Relaxed crystal structures

Bi2Br3Cl3 (R32), relaxed in r2SCAN+rVV10:
{"group": "R32", "cell": {"a": 6.771, "c": 18.823}, "sites": [["Bi", "6c", 0, 0, 0.2462], ["Br", "9d", 0.3122, 0, 0], ["Cl", "9e", 0.6761, 0, 0.5]]}

BiBr2Cl (Pnma), relaxed in r2SCAN+rVV10:
{"group": "Pnma", "cell": {"a": 7.549, "b": 9.516, "c": 6.61}, "sites": [["Bi", "4c", 0.9382, 0.25, 0.9854], ["Cl", "4c", 0.0545, 0.25, 0.3441], ["Br", "8d", 0.1825, 0.0629, 0.845]]}

YBiO2Br2 (Pmma), relaxed in r2SCAN+rVV10:
{"group": "Pmma", "cell": {"a": 5.485, "b": 5.485, "c": 8.16}, "sites": [["Bi", "2e", 0.25, 0, 0.1463], ["Y", "2f", 0.25, 0.5, 0.8557], ["O", "4g", 0, 0.2523, 0], ["Br", "2f", 0.25, 0.5, 0.3396], ["Br", "2e", 0.25, 0, 0.6609]]}

BiScO2Br2 (Pmma), relaxed in r2SCAN+rVV10:
{"group": "Pmma", "cell": {"a": 5.33, "b": 5.364, "c": 8.282}, "sites": [["Bi", "2e", 0.25, 0, 0.1548], ["Sc", "2f", 0.25, 0.5, 0.8847], ["O", "4g", 0, 0.2605, 0], ["Br", "2f", 0.25, 0.5, 0.3336], ["Br", "2e", 0.25, 0, 0.6682]]}

BiScBr6 (R-3), relaxed in r2SCAN+rVV10:
{"group": "R-3", "cell": {"a": 6.747, "c": 18.598}, "sites": [["Bi", "3a", 0, 0, 0], ["Sc", "3b", 0, 0, 0.5], ["Br", "18f", 0.3528, 0.3521, 0.0865]]}

NaBiBr2F2 (Pmma), relaxed in PBE+D3:
{"group": "Pmma", "cell": {"a": 5.459, "b": 5.543, "c": 7.979}, "sites": [["Bi", "2e", 0.25, 0, 0.1815], ["Na", "2f", 0.25, 0.5, 0.839], ["F", "4g", 0, 0.2326, 0], ["Br", "2f", 0.25, 0.5, 0.3327], ["Br", "2e", 0.25, 0, 0.6497]]}

Ca2BiO2Br3 (Cmcm), relaxed in PBE+D3:
{"group": "Cmcm", "cell": {"a": 5.783, "b": 22.739, "c": 5.744}, "sites": [["Bi", "4c", 0, 0.0459, 0.25], ["Ca", "4c", 0, 0.4534, 0.25], ["Ca", "4c", 0, 0.747, 0.25], ["O", "8e", 0.2399, 0, 0], ["Br", "4c", 0, 0.8682, 0.25], ["Br", "4c", 0, 0.6259, 0.25], ["Br", "4c", 0, 0.2503, 0.25]]}
